Relaxed point defects in La3NbO7 (Cmcm)

Each is one defect in a periodic cell, named by the atoms that it adds and removes. Nearby atoms may have rearranged, and its site needn't be the most stable one. Unless it was free, the lattice is the bulk crystal's, which may come from another functional.

O in place of one Nb atom (La18Nb5O43, charge -3), loosely relaxed in r2SCAN:
66
Lattice="5.5972 -3.7802 7.7845 -5.5972 -3.7802 7.7845 0 -7.5605 -7.7845" pbc="T T T"
La -0.004 -7.791 -3.923
La 2.468 -9.965 -2.05
O -1.493 -7.768 -1.976
O 1.459 -7.787 -1.952
La -2.511 -9.902 -1.905
O -0.031 -3.167 -1.872
O -3.994 -9.415 -0.252
O 4.13 -9.166 -0.333
O -1.176 -5.388 -0.286
O 1.553 -5.076 -0.258
Nb -0.012 -11.278 0.037
La -5.435 -11.17 -0.028
La -0.006 -7.508 -0.015
Nb 0.029 -3.781 -0.032
O 1.56 -10.09 0.284
O -1.199 -9.733 0.303
O 3.541 -6.987 0.411
O -0.068 -11.92 1.907
O 4.2 -11.161 1.931
La -3.154 -9.004 1.862
O -1.533 -7.308 1.936
La -2.534 -5.162 1.855
La 3.132 -9.032 1.97
La 2.513 -5.337 2.016
O 0.123 -4.355 1.992
O -4.085 -11.14 2.062
O 1.365 -7.391 2.072
O 1.486 -10.083 3.401
O -1.471 -9.976 3.487
O -4.23 -6.021 3.583
O 4.249 -6.024 3.607
O -1.379 -2.373 3.564
O 1.345 -2.211 3.58
La -0.1 -7.929 3.832
Nb -0.013 -3.815 3.888
Nb 0.018 -11.383 3.964
O -1.414 -12.778 4.196
O 1.398 -12.763 4.21
O -1.313 -5.204 4.234
O 4.079 -8.72 4.31
O 1.677 -4.785 4.268
O -4.022 -8.659 4.367
O 0.059 -10.43 5.572
O 1.446 -7.665 5.595
O -4.113 -4.059 5.727
La -2.488 -9.915 5.845
La -3.102 -6.15 5.804
La 3.129 -6.092 5.805
O 0.008 -3.187 5.834
La 2.469 -9.828 5.901
O 4.167 -4.001 5.946
O -1.444 -7.813 5.95
O -1.064 -11.554 7.426
O -1.552 -4.951 7.431
O 1.351 -5.254 7.477
La 0.182 -7.447 7.718
O 1.559 -9.297 7.956
O -4.272 -6.063 8.086
O 3.972 -6.544 8.185
O -1.496 -7.43 9.573
La -2.525 -5.292 9.728
La 2.484 -5.184 9.717
O 0.028 -12.081 9.9
O 1.44 -7.226 9.853
Nb 0.028 -11.348 11.6
La 0.017 -7.667 11.655

O in place of one Nb atom (La18Nb5O43, charge -5), loosely relaxed in r2SCAN:
66
Lattice="5.5972 -3.7802 7.7845 -5.5972 -3.7802 7.7845 0 -7.5605 -7.7845" pbc="T T T"
La 0.11 -7.495 -3.858
O -1.376 -7.701 -2.077
La 2.441 -10.008 -1.878
La -2.544 -9.783 -1.933
O 1.505 -7.825 -1.896
O 0.057 -3.203 -1.898
O -3.559 -8.137 -0.422
O -4.277 -9.404 -0.325
O 1.287 -5.354 -0.285
O -1.354 -5.258 -0.285
O 3.925 -9.542 -0.205
Nb 0.011 -3.826 -0.058
La 5.445 -11.22 0.008
La -0.049 -7.546 -0.005
Nb -0.055 -11.275 0.061
O -1.471 -9.883 0.304
O 1.188 -9.715 0.318
O -0.027 -11.903 1.913
O -4.143 -11.142 1.924
La -3.202 -8.984 1.858
La 3.094 -9.033 1.876
O -1.513 -7.328 1.938
La -2.529 -5.159 1.927
La 2.508 -5.221 1.907
O 1.446 -7.332 2.03
O 0.035 -4.335 1.975
O 4.132 -11.178 2.124
O -1.474 -9.959 3.508
O 1.413 -10.008 3.523
O -1.617 -2.611 3.546
O -4.154 -6.156 3.597
O 4.254 -6.025 3.619
O 1.23 -2.201 3.6
La -0.106 -7.743 3.849
Nb -0.03 -3.779 3.899
Nb -0.046 -11.311 4.018
O -1.44 -12.764 4.201
O 1.362 -12.742 4.207
O -4.249 -9.003 4.227
O -1.261 -5.326 4.208
O 4.036 -8.704 4.29
O 1.582 -4.876 4.285
O -0.058 -10.601 5.741
O 1.369 -7.693 5.712
O -1.538 -7.799 5.766
La -3.064 -6.061 5.827
La 3.083 -6.13 5.789
O 4.168 -4.082 5.8
O -4.122 -4.022 5.799
O -0.134 -3.17 5.828
La -2.479 -9.921 5.971
La 2.41 -9.858 5.967
O 1.575 -4.795 7.416
O -1.463 -5.078 7.472
La -0.074 -7.862 7.829
O -1.608 -9.563 8.078
O 1.584 -9.331 8.055
O -4.048 -6.388 8.129
O 4.133 -6.274 8.11
La -2.533 -5.25 9.748
O -0.067 -12.003 9.82
O -1.491 -7.29 9.824
O 1.397 -7.249 9.803
La 2.457 -5.232 9.771
Nb -0.027 -11.346 11.564
La -0.019 -7.564 11.699

O in place of one Nb atom (La18Nb5O43, charge -2, atomic moments summing to 0.9 μB), loosely relaxed in r2SCAN:
66
Lattice="5.5972 -3.7802 7.7845 -5.5972 -3.7802 7.7845 0 -7.5605 -7.7845" pbc="T T T"
La -0.018 -7.78 -3.935
La 2.446 -9.981 -2.064
O -1.492 -7.763 -1.986
O 1.467 -7.8 -1.957
La -2.519 -9.89 -1.906
O -0.023 -3.179 -1.878
O -1.213 -5.373 -0.299
O -4.009 -9.431 -0.244
O 1.527 -5.162 -0.24
La -5.402 -11.251 -0.022
Nb -0.012 -11.276 0.036
La -0.017 -7.488 -0.032
Nb 0.023 -3.802 -0.043
O 1.591 -10.077 0.268
O -1.195 -9.733 0.3
La -3.161 -9.007 1.849
O -0.048 -11.892 1.915
O 4.186 -11.143 1.912
O -1.526 -7.306 1.928
La -2.546 -5.18 1.851
La 3.081 -9.068 2.024
O 1.414 -7.377 2.028
La 2.493 -5.287 2.03
O 0.104 -4.348 1.987
O -4.083 -11.151 2.065
O -1.472 -9.952 3.494
O 1.423 -9.981 3.488
O -4.239 -6.036 3.577
O 4.228 -6.024 3.604
O -1.388 -2.374 3.566
O 1.347 -2.219 3.584
La -0.1 -7.877 3.815
Nb -0.031 -3.811 3.883
Nb -0.007 -11.395 3.976
O -1.419 -12.796 4.182
O 1.428 -12.706 4.205
O -1.325 -5.21 4.216
O -4.057 -8.694 4.332
O 4.056 -8.73 4.315
O 1.659 -4.802 4.267
O 1.438 -7.675 5.618
O -0.047 -10.552 5.655
La -2.543 -9.865 5.731
O -4.115 -4.058 5.713
La -3.091 -6.135 5.791
La 3.11 -6.083 5.819
O 0.003 -3.191 5.831
La 2.429 -9.851 5.915
O -1.451 -7.807 5.929
O 4.167 -3.973 5.978
O -1.304 -12.796 7.4
O -1.539 -4.95 7.437
O 1.349 -5.257 7.481
O -0.812 -11.558 7.684
La 0.159 -7.459 7.716
O 1.524 -9.336 7.968
O -1.858 -10.74 8.098
O -4.253 -6.093 8.075
O 3.997 -6.521 8.174
O -1.487 -7.427 9.572
La -2.522 -5.297 9.717
La 2.489 -5.206 9.696
O -0.02 -12.103 9.911
O 1.44 -7.235 9.854
Nb -0.006 -11.345 11.602
La 0.003 -7.678 11.645

O in place of one Nb atom (La18Nb5O43, charge -4, atomic moments summing to 0.9 μB), loosely relaxed in r2SCAN:
66
Lattice="5.5972 -3.7802 7.7845 -5.5972 -3.7802 7.7845 0 -7.5605 -7.7845" pbc="T T T"
La 0.045 -7.773 -3.909
La -2.491 -9.872 -2.023
O -1.425 -7.728 -2.006
La 2.461 -9.996 -1.884
O 1.478 -7.84 -1.948
O 0.078 -3.163 -1.874
O -4.34 -9.193 -0.36
O -3.62 -8.035 -0.275
O 1.202 -5.408 -0.282
O -1.446 -5.138 -0.307
O 3.958 -9.492 -0.225
Nb -0.005 -3.805 -0.057
Nb -0.025 -11.29 0.045
La 5.397 -11.259 -0.005
La -0.028 -7.545 -0.016
O -1.563 -9.992 0.265
O 1.168 -9.687 0.323
O 0.029 -11.881 1.918
O -4.179 -11.206 1.895
La 3.113 -8.986 1.855
La -2.581 -5.277 1.916
La 2.481 -5.18 1.89
La -3.191 -9.087 1.969
O -1.508 -7.397 1.971
O 1.449 -7.301 2.015
O -0.089 -4.332 1.985
O 4.097 -11.11 2.109
O -1.5 -10.033 3.501
O 1.381 -9.927 3.539
O -4.203 -6.083 3.639
O 4.255 -5.972 3.607
O -1.393 -2.265 3.592
O 1.362 -2.303 3.575
La -0.024 -7.881 3.825
Nb -0.022 -3.797 3.884
Nb -0.032 -11.373 4.031
O -1.396 -12.802 4.204
O 1.434 -12.718 4.215
O -4.215 -8.911 4.26
O 3.976 -8.568 4.341
O -1.53 -4.991 4.253
O 1.448 -5.012 4.26
O -0.054 -10.612 5.726
O -1.522 -7.793 5.704
O 1.364 -7.699 5.775
La 3.089 -6.15 5.765
O 4.15 -4.08 5.766
O -0.076 -3.157 5.831
La -2.518 -9.918 5.941
La 2.435 -9.842 5.893
La -3.056 -6.075 5.852
O -4.13 -3.983 5.946
O 1.628 -4.771 7.416
O -1.352 -5.187 7.479
La -0.083 -7.881 7.804
O 1.515 -9.493 8.031
O -1.664 -9.566 8.05
O 4.25 -6.107 8.092
O -3.946 -6.551 8.181
La -2.466 -5.262 9.728
La 2.491 -5.235 9.738
O -0.033 -11.994 9.843
O -1.435 -7.306 9.822
O 1.476 -7.284 9.773
Nb -0.024 -11.345 11.582
La -0.007 -7.66 11.683

La in place of one O atom (La19Nb6O41, charge +3), loosely relaxed in r2SCAN:
66
Lattice="5.5972 -3.7802 7.7845 -5.5972 -3.7802 7.7845 0 -7.5605 -7.7845" pbc="T T T"
La -0.003 -8.17 -4.11
La -2.561 -9.84 -1.952
O -1.427 -7.678 -2.002
O 1.457 -7.64 -2.015
La 0.01 -5.678 -2.043
O 0.023 -3.12 -1.978
La 2.578 -9.826 -1.942
O -1.441 -4.862 -0.399
O 1.546 -4.855 -0.422
O -4.167 -9.016 -0.254
O 4.199 -8.942 -0.237
Nb 0.017 -3.451 0.117
La 0.008 -8.086 0.194
O -1.408 -10.024 0.305
O 1.419 -10.025 0.293
O 0.003 -11.908 1.927
O -1.451 -7.427 1.899
O 1.495 -7.394 1.877
La -2.462 -5.279 1.857
La 2.512 -5.252 1.886
O 0.021 -4.278 1.907
O -4.146 -11.155 2.017
O 4.14 -11.176 2.018
La -3.072 -9.11 1.987
La 3.104 -9.1 2.021
O -4.055 -6.132 3.536
O -1.463 -9.992 3.645
O 1.343 -9.909 3.603
O 4.171 -5.803 3.65
O -1.423 -2.517 3.569
O 1.443 -2.515 3.575
Nb -0.01 -11.346 3.855
La 0.013 -7.543 3.908
Nb 0.014 -3.959 3.949
O -1.366 -5.319 4.129
O 1.367 -5.339 4.138
O -1.381 -12.782 4.176
O 1.416 -12.718 4.178
O 4.029 -8.57 4.232
La 2.339 -9.862 5.817
O -1.431 -7.802 5.821
La -3.07 -6.114 5.836
La 3.109 -6.138 5.828
O -4.114 -3.964 5.792
O 0.012 -3.233 5.817
O 0.023 -10.862 5.864
O 1.424 -7.779 5.854
O 4.107 -3.94 5.87
La -2.272 -9.909 5.968
O -1.385 -5.256 7.466
O 1.396 -5.278 7.481
La 0.002 -15.023 7.742
Nb 0.016 -3.935 7.731
Nb 0.057 -11.389 7.841
La 0.014 -7.582 7.818
O 1.452 -9.98 8.071
O -4.204 -5.9 8.069
O 4.227 -5.909 8.087
O -1.332 -9.943 8.152
O 1.489 -7.382 9.726
O -1.481 -7.32 9.68
La -2.472 -5.251 9.718
La 2.486 -5.284 9.727
O 0.092 -11.958 9.798
Nb -0.033 -10.927 11.454
La -0.027 -7.405 11.695

La in place of one O atom (La19Nb6O41, charge +5), relaxed in r2SCAN:
66
Lattice="5.5972 -3.7802 7.7845 -5.5972 -3.7802 7.7845 0 -7.5605 -7.7845" pbc="T T T"
La -0.048 -8.187 -4.136
O 1.46 -7.579 -2.052
O 0.049 -3.178 -2.081
La 2.544 -9.782 -1.96
La 0.02 -5.735 -1.984
La -2.585 -9.834 -1.947
O -1.408 -7.637 -1.949
O -1.387 -4.938 -0.375
O 1.512 -4.799 -0.45
O 4.135 -8.875 -0.298
O -4.23 -9.057 -0.243
La 0.029 -8.121 0.226
Nb 0.013 -3.468 0.185
O -1.423 -10.041 0.326
O 1.417 -10.046 0.291
O 0.012 -11.908 1.939
La -3.077 -9.017 1.95
O -1.375 -7.427 1.881
O 1.554 -7.381 1.866
La -2.478 -5.347 1.905
La 2.512 -5.221 1.857
O 0.024 -4.276 1.918
O 4.114 -11.237 1.96
La 3.092 -9.145 1.959
O -4.18 -11.062 2.093
O 4.367 -5.674 3.506
O 1.357 -9.842 3.621
O -3.826 -6.957 3.568
O -1.439 -2.548 3.577
O 1.408 -2.5 3.564
O -1.448 -9.906 3.656
Nb 0.003 -11.263 3.827
La 0.028 -7.545 3.92
Nb 0.01 -3.95 3.986
O -1.364 -5.324 4.137
O 1.406 -5.314 4.122
O -1.411 -12.672 4.188
O 1.421 -12.648 4.189
O 4.189 -8.591 4.171
O -4.121 -3.978 5.722
O -1.432 -7.802 5.842
La 3.051 -6.053 5.846
O 0.01 -3.224 5.831
O 0.046 -10.831 5.866
La 2.324 -9.861 5.866
O 1.472 -7.763 5.872
La -3.051 -6.112 5.856
O 4.079 -3.909 5.86
La -2.217 -9.925 5.974
O 1.378 -5.307 7.505
O -1.399 -5.248 7.467
La -0.006 -15.022 7.728
Nb 0.005 -3.942 7.739
Nb 0.028 -11.392 7.833
La -0.008 -7.578 7.847
O 4.198 -5.972 8.021
O 1.499 -10.068 8.12
O -1.287 -9.878 8.13
O -4.263 -5.861 8.07
O -1.532 -7.246 9.669
La 2.474 -5.351 9.73
La -2.507 -5.174 9.719
O -0.057 -11.942 9.771
O 1.457 -7.475 9.822
Nb -0.137 -10.916 11.483
La -0.085 -7.197 11.715

La in place of one O atom (La19Nb6O41, charge -1, atomic moments summing to 1.8 μB), loosely relaxed in r2SCAN:
66
Lattice="5.5972 -3.7802 7.7845 -5.5972 -3.7802 7.7845 0 -7.5605 -7.7845" pbc="T T T"
La 0 -8.018 -3.802
O -1.468 -7.788 -2.003
O 1.471 -7.781 -2.002
O -0.002 -3.18 -1.878
La -2.657 -9.826 -1.806
La 2.647 -9.822 -1.806
O -1.373 -5.357 -0.33
O 1.375 -5.354 -0.329
O 4.112 -8.754 -0.099
O -4.106 -8.748 -0.099
La -0.001 -7.532 -0.064
Nb -0.001 -3.977 -0.101
La -0.01 -0.668 -0.012
O -1.333 -9.855 0.218
O 1.339 -9.869 0.226
O -0.02 -11.879 1.917
O -4.097 -11.264 1.917
O 4.113 -11.269 1.911
O -1.39 -7.281 1.928
O 1.381 -7.296 1.939
La -2.677 -5.303 1.898
La 2.672 -5.316 1.899
O -0.002 -4.333 1.938
La -2.683 -9.107 1.976
La 2.698 -9.105 1.974
O 1.495 -10.208 3.619
O -1.386 -10.074 3.638
O -1.418 -2.396 3.647
O 1.413 -2.398 3.645
O -4.2 -5.797 3.688
O 4.193 -5.804 3.688
La -0.014 -7.267 3.916
Nb -0.002 -3.835 3.858
Nb 0.002 -11.452 4.05
O -4.128 -8.786 3.981
O 4.129 -8.78 3.99
O -1.394 -12.885 4.198
O 1.36 -12.931 4.206
O -1.399 -5.224 4.165
O 1.391 -5.226 4.167
O -1.466 -7.71 5.73
O 1.457 -7.722 5.708
O 0.005 -10.846 5.849
La -2.529 -9.798 5.769
La 2.543 -9.8 5.768
La -3.12 -6.102 5.775
La 3.111 -6.11 5.772
O 0.003 -3.267 5.809
O -4.158 -4.014 5.985
O 4.143 -4.015 5.977
O -1.456 -5.126 7.458
O 1.439 -5.139 7.468
La 0.001 -7.52 7.722
Nb -0.004 -3.829 7.755
O -1.404 -9.532 7.897
O 1.401 -9.524 7.897
Nb 0.003 -11.017 8.044
O -4.139 -6.336 8.103
O 4.13 -6.339 8.103
La 0.007 -13.239 9.607
O -1.418 -7.325 9.705
O 1.415 -7.311 9.706
La -2.462 -5.332 9.751
La 2.448 -5.31 9.772
Nb -0.001 -11.086 11.346
La -0.003 -7.538 11.717

La in place of one O atom (La19Nb6O41, charge +4, atomic moments summing to 0.5 μB), loosely relaxed in r2SCAN:
66
Lattice="5.5972 -3.7802 7.7845 -5.5972 -3.7802 7.7845 0 -7.5605 -7.7845" pbc="T T T"
La -0.007 -8.182 -4.128
O -1.421 -7.657 -1.968
O 1.458 -7.632 -2.021
La 0.007 -5.717 -2.025
O 0.056 -3.159 -2.032
La -2.569 -9.823 -1.946
La 2.579 -9.812 -1.944
O -1.423 -4.881 -0.4
O 1.507 -4.85 -0.427
O -4.182 -9.021 -0.237
O 4.197 -8.944 -0.245
La 0.014 -8.108 0.215
Nb 0.02 -3.466 0.156
O -1.417 -10.038 0.325
O 1.419 -10.038 0.299
O 0.01 -11.916 1.933
O -1.436 -7.431 1.899
O 1.512 -7.395 1.876
La -2.469 -5.294 1.867
La 2.501 -5.246 1.87
O 0.031 -4.273 1.912
O 4.138 -11.199 1.999
O -4.154 -11.135 2.032
La -3.078 -9.087 1.98
La 3.109 -9.117 2.003
O -4.001 -6.282 3.531
O 1.343 -9.887 3.607
O 4.218 -5.779 3.588
O -1.422 -2.53 3.571
O 1.436 -2.511 3.574
O -1.463 -9.977 3.652
Nb -0.003 -11.322 3.841
La 0.017 -7.541 3.909
Nb 0.015 -3.951 3.976
O -1.354 -5.32 4.131
O 1.386 -5.327 4.133
O -1.381 -12.761 4.177
O 1.426 -12.691 4.182
O 4.082 -8.578 4.216
La 2.328 -9.856 5.83
O -1.455 -7.805 5.812
La -3.059 -6.089 5.841
La 3.077 -6.106 5.838
O -4.115 -3.954 5.775
O 0.011 -3.225 5.828
O 0.025 -10.86 5.867
O 1.431 -7.77 5.857
O 4.1 -3.943 5.856
La -2.256 -9.92 5.964
O -1.383 -5.261 7.469
O 1.393 -5.287 7.487
La 0.002 -15.017 7.735
Nb 0.015 -3.938 7.735
Nb 0.049 -11.385 7.836
La 0.003 -7.588 7.826
O 4.225 -5.939 8.049
O 1.453 -9.988 8.078
O -1.329 -9.938 8.14
O -4.223 -5.895 8.066
O 1.476 -7.401 9.747
O -1.496 -7.31 9.676
La 2.486 -5.304 9.724
La -2.48 -5.237 9.717
O 0.055 -11.927 9.802
Nb -0.082 -10.908 11.487
La -0.036 -7.332 11.697

La in place of one Nb atom (La19Nb5O42, charge -2), relaxed in r2SCAN:
66
Lattice="5.5972 -3.7802 7.7845 -5.5972 -3.7802 7.7845 0 -7.5605 -7.7845" pbc="T T T"
La 0.003 -7.876 -3.917
O -1.492 -7.785 -1.993
O 1.493 -7.788 -1.992
La -2.537 -9.92 -1.87
La 2.541 -9.921 -1.873
O 0.006 -3.166 -1.889
O -1.336 -5.306 -0.305
O 1.332 -5.314 -0.306
O -4.074 -9.306 -0.202
O 4.077 -9.31 -0.203
Nb 0.002 -11.301 0.02
La 0.001 -7.558 0.001
Nb 0.001 -3.822 -0.019
O -1.335 -9.814 0.305
O 1.337 -9.815 0.306
O 0.001 -11.951 1.892
La -2.539 -5.201 1.874
La 2.538 -5.195 1.872
O -4.165 -11.21 2.017
O 4.164 -11.208 2.023
La -3.024 -9.132 1.989
La 3.025 -9.128 1.991
O -1.493 -7.335 1.99
O 1.496 -7.332 1.988
O -0.002 -4.379 1.973
O -1.593 -10.308 3.456
O 1.589 -10.301 3.459
O -4.254 -5.983 3.577
O 4.259 -5.979 3.575
O -1.402 -2.385 3.583
O 1.405 -2.387 3.584
Nb 0 -11.434 3.922
La 0.001 -7.248 3.913
Nb 0.001 -3.782 3.893
O -1.34 -12.918 4.209
O 1.342 -12.915 4.21
O -1.403 -5.178 4.201
O 1.403 -5.179 4.202
O -4.007 -8.596 4.324
O 4.001 -8.581 4.339
O -0.002 -10.528 5.61
La -2.572 -9.769 5.795
La 2.57 -9.769 5.797
O -1.431 -7.691 5.764
O 1.429 -7.69 5.767
La -3.124 -6.093 5.816
La 3.128 -6.099 5.811
O 0.001 -3.184 5.812
O -4.151 -4.042 5.866
O 4.152 -4.044 5.863
O -1.499 -4.986 7.432
O 1.5 -4.986 7.43
La -0.002 -15.013 7.803
La -0.001 -11.336 7.79
La 0.002 -7.66 7.771
O -1.523 -9.585 7.986
O 1.522 -9.588 7.989
O -4.085 -6.371 8.143
O 4.1 -6.355 8.139
O -1.443 -7.295 9.709
O 1.448 -7.296 9.709
La -2.471 -5.245 9.756
La 2.473 -5.245 9.754
O -0.013 -12.155 9.964
Nb 0 -11.247 11.65
La 0.001 -7.563 11.677

Nb in place of one O atom (La18Nb7O41, charge +1, atomic moments summing to 1.7 μB), loosely relaxed in r2SCAN:
66
Lattice="5.5972 -3.7802 7.7845 -5.5972 -3.7802 7.7845 0 -7.5605 -7.7845" pbc="T T T"
La -0.001 -7.63 -3.891
Nb 0 -4.033 -3.771
O 0.006 -3.161 -1.952
La -2.526 -9.869 -1.938
La 2.498 -9.861 -1.935
O -1.492 -7.788 -1.93
O 1.484 -7.776 -1.922
O -1.366 -5.21 -0.315
O 1.418 -5.176 -0.316
O -4.208 -9.187 -0.201
O 4.157 -9.132 -0.196
Nb -0.009 -11.329 0.025
La 0.005 -7.575 -0.023
Nb 0.014 -3.775 -0.029
La -0.002 -0.109 0.038
O -1.403 -9.934 0.281
O 1.368 -9.916 0.271
O 0 -11.896 1.949
O -1.419 -7.367 1.935
O 1.462 -7.363 1.934
La -2.402 -5.256 1.927
La 2.451 -5.256 1.933
O 0.026 -4.299 1.932
O -4.145 -11.188 1.965
O 4.109 -11.233 1.962
La -3.012 -9.087 1.957
La 2.992 -9.134 1.957
O -4.106 -6.265 3.511
O 4.21 -6.131 3.538
O -1.4 -9.928 3.621
O 1.385 -9.918 3.637
O -1.446 -2.455 3.603
O 1.397 -2.387 3.619
Nb -0.002 -11.307 3.894
La 0.009 -7.561 3.885
Nb 0.005 -3.8 3.917
O -4.201 -9.169 4.121
O 4.169 -9.131 4.115
O -1.404 -12.759 4.187
O 1.388 -12.769 4.173
O -1.365 -5.241 4.16
O 1.408 -5.206 4.17
O 0.003 -10.776 5.832
O -1.483 -7.742 5.806
O 1.478 -7.742 5.836
La -3.1 -6.043 5.768
La 3.101 -6.045 5.781
O -4.15 -3.982 5.807
O 4.126 -3.969 5.848
O -0.009 -3.259 5.84
La -2.499 -9.844 5.888
La 2.509 -9.839 5.896
O -1.407 -5.194 7.49
O 1.393 -5.192 7.499
Nb -0.002 -11.605 7.673
La -0.028 -7.322 7.693
O 1.488 -10.045 8.144
O -1.378 -9.904 8.118
O 4.164 -6.198 8.058
O -4.196 -6.14 8.05
Nb 0.039 -10.039 9.726
O 1.381 -7.496 9.718
O -1.447 -7.39 9.718
La 2.53 -5.368 9.726
La -2.553 -5.31 9.73
La -0.034 -7.322 11.75

Nb in place of one O atom (La18Nb7O41, charge +3), loosely relaxed in r2SCAN:
66
Lattice="5.5972 -3.7802 7.7845 -5.5972 -3.7802 7.7845 0 -7.5605 -7.7845" pbc="T T T"
La -0.026 -7.605 -3.907
Nb -0.02 -3.953 -3.766
O -1.508 -7.761 -1.955
O 1.461 -7.729 -1.967
O -0.079 -3.124 -1.985
La -2.515 -9.839 -1.941
La 2.493 -9.804 -1.924
O 1.364 -5.16 -0.363
O -1.403 -5.216 -0.294
O -4.271 -9.14 -0.156
O 4.144 -9.013 -0.114
Nb -0.013 -11.308 0.03
La -0.027 -7.527 -0.049
Nb -0.036 -3.765 -0.024
La -0.004 -0.11 0.068
O -1.384 -9.896 0.248
O 1.378 -9.932 0.279
La -2.952 -9.122 1.914
O 1.418 -7.366 1.883
La 2.351 -5.267 1.888
O -0.014 -4.284 1.917
O -0.004 -11.89 1.966
O -4.099 -11.24 1.981
O 4.069 -11.238 1.957
La 2.932 -9.121 1.995
O -1.446 -7.359 1.953
La -2.386 -5.257 1.962
O 4.094 -6.397 3.333
O -1.387 -9.911 3.637
O -4.311 -5.996 3.618
O -1.447 -2.462 3.595
O 1.437 -2.46 3.625
O 1.384 -9.895 3.675
Nb -0.004 -11.292 3.871
La -0.007 -7.542 3.885
Nb -0.007 -3.802 3.94
O -4.197 -9.015 4.007
O 4.231 -9.139 4.102
O 1.36 -5.263 4.132
O 1.398 -12.752 4.172
O -1.398 -12.714 4.222
O -1.393 -5.229 4.173
O -1.526 -7.701 5.764
La -3.125 -5.996 5.791
La 3.026 -5.994 5.79
O 4.118 -3.939 5.846
O -0.007 -3.261 5.846
O 0.033 -10.733 5.868
La -2.51 -9.801 5.868
La 2.532 -9.806 5.888
O 1.471 -7.737 5.865
O -4.144 -3.927 5.907
O -1.427 -5.187 7.544
O 1.376 -5.187 7.495
La -0.081 -7.266 7.633
Nb -0.018 -11.536 7.656
O -1.33 -9.785 8.044
O 4.132 -6.185 8.04
O -4.216 -6.172 8.061
O 1.453 -10.162 8.324
O 1.316 -7.646 9.637
Nb -0.021 -9.703 9.729
La 2.528 -5.397 9.714
O -1.362 -7.641 9.827
La -2.562 -5.395 9.765
La 0.035 -7.261 11.842

Nb in place of one O atom (La18Nb7O41, charge +5), loosely relaxed in r2SCAN:
66
Lattice="5.5972 -3.7802 7.7845 -5.5972 -3.7802 7.7845 0 -7.5605 -7.7845" pbc="T T T"
O -0.985 -7.778 -5.802
La 0.02 -7.191 -3.55
La -2.595 -9.816 -2.011
La 2.496 -9.714 -2.026
O -0.039 -3.148 -1.951
O -1.474 -7.772 -1.942
O 1.454 -7.597 -1.728
O 1.817 -4.519 -0.372
O 4.195 -8.928 -0.294
O -1.186 -5.411 -0.284
O -4.211 -9.118 -0.233
Nb 0.002 -3.96 -0.142
La -0.028 -7.84 0.108
O 1.425 -9.99 0.272
O -1.446 -9.947 0.31
O -0.049 -11.821 1.937
La 3.092 -9.116 1.94
La -3.001 -8.879 1.937
O 1.574 -7.412 1.923
La 2.639 -5.306 1.889
O 0.143 -4.316 1.914
O -1.458 -7.332 1.98
La -2.496 -5.205 1.968
Nb -0.137 -2.125 1.954
O -1.603 -2.655 3.356
O 1.202 -1.848 3.487
O 1.602 -10.123 3.57
O -1.243 -9.748 3.591
O -4.137 -6.164 3.599
O 4.259 -6.106 3.565
Nb 0.027 -11.299 3.923
La 0.022 -7.634 3.893
Nb 0.009 -3.958 3.99
O 1.228 -12.884 4.126
O -1.615 -12.372 4.242
O -4.156 -8.98 4.152
O 4.223 -8.926 4.211
O -1.267 -5.356 4.188
O 1.653 -4.895 4.164
O -4.098 -4.012 5.731
O 4.124 -3.851 5.729
La -2.397 -9.803 5.807
O -1.386 -7.73 5.785
O 1.523 -7.703 5.839
La 3.098 -5.976 5.84
O -0.081 -3.135 5.804
O 0.149 -10.771 5.863
La 2.546 -9.792 5.877
La -3.077 -6.112 5.916
La -0.026 -14.812 7.458
O -1.392 -5.218 7.494
O 1.367 -5.178 7.481
La -0.019 -7.396 7.705
Nb -0.024 -3.774 7.73
Nb 0.045 -11.295 7.806
O -1.257 -9.862 8.057
O 4.132 -6.289 8.147
O 1.621 -10.191 8.176
O -4.327 -5.493 8.371
O 1.441 -7.337 9.63
O -0.016 -11.941 9.745
La 2.293 -5.211 9.739
O -1.514 -7.224 9.764
La -2.361 -5.188 9.757
Nb 0.011 -11.278 11.631
La 0.069 -7.693 11.585

Nb in place of one O atom (La18Nb7O41, charge +7), loosely relaxed in r2SCAN:
66
Lattice="5.5972 -3.7802 7.7845 -5.5972 -3.7802 7.7845 0 -7.5605 -7.7845" pbc="T T T"
O -0.944 -7.758 -5.816
La 0.031 -7.071 -3.472
La -2.548 -9.812 -2.011
La 2.479 -9.756 -2.014
O -1.472 -7.757 -1.955
O -0.088 -3.177 -1.894
O 1.445 -7.637 -1.742
O -4.175 -8.984 -0.268
O 4.189 -8.899 -0.3
O -1.116 -5.501 -0.28
O 1.785 -4.579 -0.341
Nb -0.012 -4.027 -0.176
La -0.054 -7.886 0.116
O -1.447 -9.981 0.293
O 1.409 -10.012 0.252
O -1.462 -2.701 0.524
O 1.124 -1.832 0.538
O -0.045 -11.865 1.92
La 3.035 -9.108 1.923
O 1.524 -7.425 1.929
La 2.61 -5.316 1.934
La -2.556 -5.234 1.937
La -3.004 -8.988 1.979
O -1.544 -7.394 1.98
O 0.251 -4.133 1.97
Nb -0.152 -1.949 1.986
O -1.484 -2.718 3.359
O 1.144 -1.802 3.407
O 1.459 -10.039 3.567
O -1.389 -9.923 3.59
O -4.182 -6.099 3.627
O 4.239 -6.065 3.621
Nb -0.011 -11.374 3.949
La 0 -7.815 3.884
O 1.325 -12.828 4.137
Nb -0.052 -4.106 4.065
O -1.501 -12.657 4.173
O -4.177 -8.88 4.246
O 4.192 -8.894 4.188
O -1.256 -5.483 4.18
O 1.645 -4.881 4.219
O 0.059 -10.784 5.849
La 2.493 -9.822 5.832
O -1.406 -7.765 5.793
O 1.51 -7.728 5.801
O -4.084 -3.993 5.752
O 4.113 -3.882 5.818
O -0.071 -3.178 5.765
La -2.426 -9.818 5.876
La -3.105 -6.15 5.908
La 3.076 -6.006 5.869
La 0.014 -14.683 7.399
O -1.424 -5.22 7.466
O 1.363 -5.215 7.486
La -0.006 -7.512 7.703
Nb 0.035 -11.25 7.823
Nb -0.032 -3.823 7.758
O 1.491 -9.953 8.09
O -1.313 -9.87 8.09
O 0.021 -11.93 9.747
O -1.518 -7.262 9.722
O 1.425 -7.341 9.684
La -2.345 -5.255 9.714
La 2.259 -5.271 9.723
Nb -0.006 -11.238 11.596
La 0.013 -7.653 11.609
